Relaxed surfaces of In4FO6 (P-43m)

Miller indices refer to the conventional cell with roughly a = 5.1 Å. A slab's termination, or an adsorbate's site, needn't be the most stable one. Unless it was free, the lattice is the bulk crystal's, which may come from another functional.

A (111) slab (8 F, 32 In and 48 O atoms, net moment 2.1 μB), relaxed in r2SCAN+rVV10 with the first 30 atoms held:
88
Lattice="7.2996 0 0 0 12.6432 0 0 0 26.2602" pbc="T T F"
O 1.825 1.054 11.64
O 5.475 1.054 11.64
F 0 4.214 11.64
O 3.65 4.214 11.64
O 1.825 7.375 11.64
O 5.475 7.375 11.64
O 0 10.536 11.64
F 3.65 10.536 11.64
O 0 2.107 13.13
O 1.825 5.268 13.13
O 5.475 5.268 13.13
O 3.65 8.429 13.13
O 1.825 11.59 13.13
O 5.475 11.59 13.13
In 0 4.214 13.823
In 3.65 10.536 13.823
In 1.783 1.029 13.892
In 5.517 1.029 13.892
In 3.65 4.263 13.892
In 1.867 7.351 13.892
In 5.432 7.351 13.892
In 0 10.585 13.892
F 0 0 14.62
O 3.65 0 14.62
O 1.825 3.161 14.62
O 5.475 3.161 14.62
O 0 6.322 14.62
F 3.65 6.322 14.62
O 1.825 9.482 14.62
O 5.475 9.482 14.62
O 1.66 1.036 6.929
O 0.014 10.414 7.013
O 5.627 7.421 7.067
O 1.848 5.928 7.301
O 3.421 8.916 7.403
O 5.052 11.795 7.419
In 3.671 6.805 7.569
In 7.167 12.431 7.632
In 5.444 9.607 7.698
F 3.917 2.339 7.904
In 7.21 6.314 7.871
In 3.329 0.167 7.963
In 1.144 2.765 7.969
In 1.721 9.812 8.074
In 5.588 3.66 8.2
F 0.255 8.321 8.585
O 6.927 1.468 8.837
O 1.549 11.785 8.838
O 4.547 5.484 8.938
O 5.395 9.61 9.841
O 1.804 3.24 9.854
O 0.05 6.051 9.931
O 3.79 0.052 9.983
O 2.038 9.442 10.094
O 5.524 3.241 10.186
In 3.682 2.131 10.77
In 0.044 8.44 10.783
In 7.259 2.069 10.991
In 1.806 5.229 10.982
In 5.451 5.294 10.984
In 3.686 8.462 11.04
In 1.847 11.608 10.987
In 5.45 11.603 11.016
O 5.596 7.347 16.059
O 3.513 4.369 16.328
O 0.16 10.52 16.252
O 1.602 0.934 16.491
O 5.624 1.338 16.586
O 1.794 7.028 16.592
In 1.935 3.035 16.692
In 3.696 0.158 16.833
In 5.413 3.446 16.794
O 0.187 4.074 16.777
In 1.788 9.225 16.806
In 5.592 9.465 16.772
In 7.19 6.209 16.887
In 7.097 12.484 16.875
In 3.839 6.455 16.988
O 3.749 8.616 17.374
O 5.242 11.479 17.366
O 2.336 11.216 17.757
O 5.46 5.371 17.86
F 7.232 8.454 17.934
F 3.469 2.108 17.954
O 2.298 5.225 19.276
O 2.782 11.093 19.339
O 1.216 5.72 19.487
O 3.755 10.395 19.565

A (111) slab (4 F, 16 In and 24 O atoms, net moment 4 μB), relaxed in r2SCAN+rVV10 with the first 22 atoms held:
44
Lattice="7.2996 0 0 3.6498 6.3216 0 0 0 24.7701" pbc="T T F"
O 3.65 0 10.15
O 1.825 3.161 10.15
O 5.475 3.161 10.15
In 7.3 4.214 10.843
In 1.867 1.078 10.912
In 5.432 1.078 10.912
In 3.65 4.166 10.912
F 3.65 2.107 11.64
O 7.3 2.107 11.64
O 5.475 5.268 11.64
O 9.124 5.268 11.64
O 1.825 1.054 13.13
O 5.475 1.054 13.13
O 3.65 4.214 13.13
In 3.65 2.107 13.823
In 7.3 2.058 13.892
In 5.432 5.292 13.892
In 9.167 5.292 13.892
F 0 0 14.62
O 3.65 0 14.62
O 1.825 3.161 14.62
O 5.475 3.161 14.62
O 7.3 2.207 7.033
O 5.561 5.218 7.033
O 9.038 5.218 7.033
In 0 0 7.551
In 5.544 3.201 7.966
In 9.056 3.201 7.966
In 7.3 6.242 7.966
O 1.831 1.057 8.565
O 5.468 1.057 8.565
O 3.65 4.207 8.565
F 7.3 4.214 8.704
O 7.3 2.063 16.185
O 5.436 5.29 16.185
O 9.163 5.29 16.185
In 5.52 3.187 16.823
In 9.079 3.187 16.823
In 7.3 6.27 16.823
In 0 0 16.907
O 2.071 1.196 17.534
O 5.228 1.196 17.534
O 3.65 3.93 17.534
F 7.3 4.214 17.858

A (110) slab (6 F, 24 In and 36 O atoms, net moment 6 μB), relaxed in r2SCAN+rVV10 with the first 22 atoms held:
66
Lattice="7.2996 0 0 0 10.3232 0 0 0 23.5068" pbc="T T F"
In 3.65 3.901 10.82
In 3.65 9.063 10.82
O 1.825 0 10.862
O 5.475 0 10.862
O 1.825 2.581 10.862
O 5.475 2.581 10.862
In 0 3.901 10.905
O 1.825 5.162 10.862
O 5.475 5.162 10.862
O 1.825 7.742 10.862
O 5.475 7.742 10.862
In 0 9.063 10.905
F 0 0 12.687
O 3.65 0 12.687
In 1.783 1.26 12.687
In 5.517 1.26 12.687
O 0 2.581 12.687
F 0 5.162 12.687
O 3.65 5.162 12.687
In 1.783 6.422 12.687
In 5.517 6.422 12.687
O 0 7.742 12.687
O 2.025 4.085 6.493
O 2.025 9.247 6.493
O 5.436 4.951 7.034
O 5.436 10.113 7.034
O 5.71 2.432 7.198
In 3.862 3.501 7.209
In 0.007 3.894 7.185
O 5.71 7.594 7.198
In 3.862 8.663 7.209
In 0.007 9.056 7.185
O 1.131 2.154 7.496
O 1.131 7.316 7.496
In 5.478 1.079 8.899
F 3.503 4.937 8.855
O 0.073 5.07 8.949
In 5.478 6.24 8.899
F 3.503 10.098 8.855
O 0.073 10.231 8.949
O 3.698 2.333 8.961
O 3.698 7.494 8.961
In 1.854 1.25 9.185
In 1.854 6.412 9.185
O 5.101 2.749 14.091
O 2.094 2.762 14.096
O 2.094 7.923 14.096
O 5.101 7.911 14.091
In 7.259 3.826 14.482
In 7.259 8.988 14.482
In 3.622 4.224 14.645
In 3.622 9.385 14.645
O 1.593 0.094 14.78
O 5.663 0.096 14.774
O 1.593 5.255 14.78
O 5.663 5.258 14.774
In 1.926 1.758 15.986
In 5.28 1.767 15.972
In 1.926 6.92 15.986
In 5.28 6.928 15.972
O 7.255 2.52 16.205
O 7.255 7.681 16.205
O 3.591 2.944 16.424
O 3.591 8.105 16.424
F 3.63 0.401 16.566
F 3.63 5.562 16.566
